Relaxed point defects in GaIn4Na5Mg10Te20 (I-4)

Each is one defect in a periodic cell, named by the atoms that it adds and removes. Nearby atoms may have rearranged, and its site needn't be the most stable one. Unless it was free, the lattice is the bulk crystal's, which may come from another functional.

Mg in place of one In atom (Ga4In15Mg41Na20Te80, charge -1), relaxed in r2SCAN+rVV10:
160
Lattice="0 15.0519 -12.3506 15.0519 0 -12.3506 -15.0519 0 -12.3506" pbc="T T T"
Te 0.792 12.683 -32.527
In -4.479 13.556 -30.897
Na 0 15.05 -30.882
In 1.526 10.567 -30.849
Te -6.658 12.852 -29.284
Te -0.612 9.868 -29.192
Te 3.637 11.293 -29.215
Te -2.362 14.271 -29.218
Mg -6.037 10.521 -27.863
Mg 0.02 7.533 -27.785
Mg 4.623 9.033 -27.842
Mg 7.456 15.045 -27.772
Mg -1.482 12.084 -27.717
Mg 3.052 13.603 -27.701
Te -2.334 6.904 -26.394
Te 2.356 8.159 -26.401
Te -3.759 11.167 -26.359
Te 6.731 9.919 -26.342
Te -9.736 14.193 -26.293
Te 5.329 14.166 -26.279
Te 0.696 13.02 -26.23
Na -1.527 4.524 -24.754
In 3.05 6.055 -24.715
Na 7.518 7.581 -24.722
In -3.021 9.03 -24.719
Na 1.577 10.547 -24.725
In -9.027 12.019 -24.69
Mg 6.028 12.017 -24.689
Na -4.515 13.528 -24.657
Ga 0.023 15.044 -24.703
Ga 15.041 15.05 -24.706
Na 10.479 13.498 -24.633
Te 2.028 0.681 -23.192
Te -2.027 14.375 -23.19
Te 13.007 14.365 -23.199
Te -3.889 3.76 -23.06
Te 0.864 5.329 -23.121
Te -5.149 8.314 -23.057
Te -0.854 9.737 -23.122
Te 3.918 11.29 -23.062
Te 5.16 6.762 -23.043
Te 9.892 8.328 -23.034
Te -11.164 11.279 -23.049
Te -6.9 12.717 -23.021
Te 8.123 12.703 -23.025
Mg -2.973 1.497 -21.685
Mg 1.481 3.002 -21.693
Mg -1.477 12.06 -21.682
Mg 13.573 12.061 -21.679
Mg 2.979 13.483 -21.706
Mg -12.081 13.55 -21.684
Mg 6.019 4.579 -21.552
Mg -4.532 6.037 -21.554
Mg 0.004 7.533 -21.617
Mg 4.496 9.066 -21.563
Mg 9.029 10.569 -21.56
Mg 7.561 15 -21.633
Mg -10.518 8.998 -21.542
Mg -6.02 10.497 -21.544
Te -5.176 0.647 -20.189
Te -0.781 2.367 -20.182
Te 3.756 3.64 -20.192
Te -3.758 11.421 -20.183
Te 11.321 11.404 -20.155
Te 0.767 12.702 -20.16
Te -9.868 14.433 -20.212
Te 5.184 14.43 -20.223
Te -6.846 5.483 -20.057
Te -2.205 6.663 -20.126
Te -12.846 8.387 -20.114
Te 2.196 8.367 -20.095
Te 6.847 9.564 -20.055
Te 8.207 5.501 -20.044
Te -8.202 9.55 -20.044
Na -5.998 3.009 -18.568
Na 9.059 3.017 -18.583
Na -9.053 12.047 -18.565
Na 5.997 12.052 -18.584
In 4.489 1.513 -18.534
In -1.5 4.492 -18.516
Na -12.051 5.987 -18.488
Na 3.009 5.99 -18.476
Ga -7.523 7.509 -18.525
Ga 7.522 7.547 -18.542
Na -2.998 9.059 -18.489
Na 12.063 9.055 -18.467
In 1.488 10.561 -18.525
In -4.516 13.546 -18.525
Te 6.678 2.223 -16.96
Te -9.572 6.825 -17.035
Te 5.496 6.851 -17.015
Te -5.472 8.194 -17.039
Te 9.564 8.209 -17.017
Te 2.351 0.792 -16.896
Te -8.391 2.203 -16.938
Te -3.634 3.755 -16.869
Te 11.417 3.756 -16.874
Te 3.629 11.297 -16.874
Te -6.663 12.847 -16.925
Te -2.375 14.266 -16.878
Te -14.425 5.186 -16.843
Te 0.625 5.187 -16.842
Te -0.629 9.868 -16.836
Mg -9.006 4.533 -15.512
Mg 6.047 4.533 -15.518
Mg -4.56 6.024 -15.508
Mg 10.498 6.025 -15.513
Mg 4.555 9.031 -15.513
Mg -6.103 10.479 -15.495
Mg -7.525 0.004 -15.44
Mg -2.984 1.483 -15.361
Mg 12.039 1.472 -15.366
Mg -13.549 2.969 -15.372
Mg 1.509 2.968 -15.372
Mg -0.006 7.526 -15.435
Mg -1.526 12.078 -15.365
Mg 2.984 13.573 -15.372
Te 9.716 0.848 -13.956
Te -11.289 3.898 -14.004
Te 3.773 3.887 -14.001
Te -6.747 5.168 -13.989
Te 8.316 5.15 -14.001
Te -2.346 6.903 -14.026
Te 2.342 8.145 -14.033
Te 6.745 9.893 -13.999
Te -3.789 11.157 -14.022
Te -5.321 0.87 -13.939
Te -0.674 2.038 -13.857
Te 14.364 2.033 -13.874
Te 0.672 13.013 -13.87
Na -1.529 4.523 -12.391
In 3.037 6.015 -12.364
Na 7.532 7.519 -12.351
In -3.057 9.042 -12.362
Na 1.525 10.526 -12.399
Na -10.532 1.537 -12.304
Na 4.538 1.486 -12.337
In -6.026 3.049 -12.336
In 9.015 3.006 -12.342
Te 2.044 0.669 -10.825
Te 0.865 5.317 -10.754
Te -0.863 9.73 -10.76
Te 6.902 2.323 -10.661
Te -8.152 2.353 -10.666
Te -3.89 3.775 -10.687
Te 5.161 6.733 -10.702
Mg -7.526 0.01 -9.263
Mg -2.97 1.503 -9.331
Mg 1.489 2.977 -9.339
Mg 0.004 7.527 -9.262
Mg 6.023 4.532 -9.203
Mg -4.536 6.064 -9.194
Te -5.186 0.628 -7.858
Te -0.783 2.369 -7.826
Te 3.755 3.629 -7.83
Te -2.201 6.666 -7.764
Na -0.013 0.002 -6.169
In 4.497 1.477 -6.207
In -1.499 4.492 -6.162
Te 2.365 0.785 -4.531

Na in place of one Mg atom (Ga4In16Mg39Na21Te80, charge -1), relaxed in r2SCAN+rVV10:
160
Lattice="0 15.0519 -12.3506 15.0519 0 -12.3506 -15.0519 0 -12.3506" pbc="T T T"
Te 0.776 12.685 -32.528
In 1.497 10.564 -30.863
In -4.492 13.548 -30.889
Na 0.015 15.045 -30.863
Te -6.66 12.843 -29.277
Te -0.631 9.871 -29.197
Te 3.628 11.303 -29.214
Te -2.366 14.265 -29.229
Mg 4.561 9.037 -27.859
Mg -6.045 10.5 -27.857
Mg 0.02 7.539 -27.791
Mg -7.535 15.045 -27.787
Mg 7.539 14.994 -27.822
Mg -1.505 12.082 -27.714
Mg 2.988 13.593 -27.716
Te -2.29 6.913 -26.378
Te 2.356 8.152 -26.38
Te -3.767 11.164 -26.352
Te 6.744 9.895 -26.346
Te -9.737 14.189 -26.287
Te 5.322 14.189 -26.29
Te 0.676 13.016 -26.21
Na -1.519 4.52 -24.745
In 3.039 6.024 -24.704
Na -7.548 7.513 -24.667
Na 7.526 7.527 -24.695
In -3.034 9.023 -24.711
Na 1.527 10.53 -24.749
In -9.024 12.004 -24.689
In 6.019 12.032 -24.691
Na -4.523 13.519 -24.654
Na 10.533 13.535 -24.671
Te 2.031 0.676 -23.19
Te -2.04 14.364 -23.18
Te 13.015 14.367 -23.188
Te 0.869 5.311 -23.098
Te 9.9 8.32 -23.058
Te -0.859 9.734 -23.107
Te -11.174 11.263 -23.065
Te -3.841 3.747 -23.006
Te 5.159 6.742 -23.043
Te -5.154 8.321 -23.039
Te 3.883 11.283 -23.05
Te -6.898 12.712 -23.017
Te 8.156 12.74 -23.04
Mg -2.947 1.493 -21.663
Mg 1.5 2.984 -21.667
Mg -1.48 12.057 -21.682
Mg 13.57 12.06 -21.686
Mg -12.098 13.523 -21.709
Mg 2.969 13.548 -21.683
Mg -0.001 7.525 -21.612
Mg -10.532 8.987 -21.558
Mg 9.047 10.532 -21.578
Mg -7.532 15.046 -21.602
Mg 6.019 4.557 -21.516
Mg -4.525 6.039 -21.548
Mg 4.536 9.015 -21.531
Mg -6.023 10.5 -21.539
Te -9.895 14.373 -20.26
Te -5.177 0.622 -20.206
Te -0.765 2.358 -20.159
Te 3.773 3.583 -20.168
Te -3.751 11.414 -20.18
Te 11.303 11.416 -20.18
Te 0.781 12.684 -20.175
Te 5.191 14.443 -20.224
Te -2.205 6.668 -20.11
Te -12.859 8.389 -20.114
Te 2.198 8.38 -20.117
Te -8.216 9.549 -20.052
Te 6.878 9.633 -20.1
Te -6.849 5.482 -20.048
Te 8.185 5.55 -20.033
Na -5.995 3 -18.576
Na 9.045 3.036 -18.597
Na -9.066 12.034 -18.58
Na 6.001 12.073 -18.577
In 4.544 1.437 -18.521
In -1.486 4.493 -18.509
Na -12.052 5.999 -18.483
Na 3.021 5.964 -18.484
Ga -7.525 7.517 -18.535
Ga 7.473 7.606 -18.529
Na -3 9.057 -18.477
Na 12.028 9.06 -18.465
In 1.506 10.557 -18.515
In -4.495 13.554 -18.542
Te 5.428 7.005 -17.091
Te 6.741 2.048 -17.013
Te -9.563 6.847 -17.011
Te -5.485 8.186 -17.019
Te 9.554 8.214 -17.019
Te -6.65 12.776 -16.951
Te 2.365 0.787 -16.879
Te -8.386 2.204 -16.935
Te -3.636 3.748 -16.875
Te 11.414 3.763 -16.874
Te 3.624 11.358 -16.881
Te -2.367 14.268 -16.877
Te -14.429 5.193 -16.845
Te 0.623 5.178 -16.841
Te -0.624 9.868 -16.844
Mg -9.008 4.533 -15.508
Na 6.032 4.533 -15.548
Mg -4.547 6.013 -15.508
Mg 10.528 6.038 -15.479
Mg 4.549 9.082 -15.538
Mg -6.032 10.489 -15.504
Mg -3.018 1.466 -15.368
Mg 12.035 1.48 -15.369
Mg -13.559 2.979 -15.369
Mg 0.023 7.527 -15.439
Mg -1.504 12.081 -15.374
Mg 2.979 13.596 -15.361
Mg 1.454 2.955 -15.332
Te -11.286 3.886 -14.004
Te -6.74 5.159 -13.999
Te -2.334 6.909 -14.043
Te 2.349 8.149 -14.035
Te 6.74 9.894 -13.991
Te -3.765 11.163 -14.002
Te -5.34 0.856 -13.934
Te 9.726 0.86 -13.94
Te 14.363 2.03 -13.872
Te 3.634 3.818 -13.937
Te 8.429 5.228 -13.941
Te 0.675 13.015 -13.861
Te -0.742 2.02 -13.85
Ga 15.047 0 -12.351
In 9.076 3.091 -12.361
Na -1.554 4.528 -12.394
In 2.975 5.969 -12.381
In -3.029 9.029 -12.364
Na 1.528 10.513 -12.417
Ga -0.007 -0.001 -12.345
Na -10.53 1.527 -12.298
Na 4.539 1.538 -12.278
In -6.035 3.033 -12.327
Te 2.027 0.671 -10.828
Te -0.858 9.738 -10.759
Te -8.157 2.342 -10.657
Te 6.946 2.355 -10.676
Te -3.904 3.776 -10.683
Te 0.8 5.343 -10.717
Te 5.104 6.724 -10.707
Mg 7.535 0.022 -9.278
Mg -2.971 1.504 -9.334
Mg 1.47 2.999 -9.344
Mg 6.019 4.553 -9.22
Mg -4.555 6.057 -9.177
Mg -0.029 7.537 -9.241
Te -5.178 0.628 -7.866
Te -0.787 2.365 -7.823
Te 3.751 3.644 -7.836
Te -2.228 6.673 -7.747
Na -0.004 0 -6.175
In 4.489 1.51 -6.197
In -1.516 4.489 -6.159
Te 2.363 0.801 -4.53
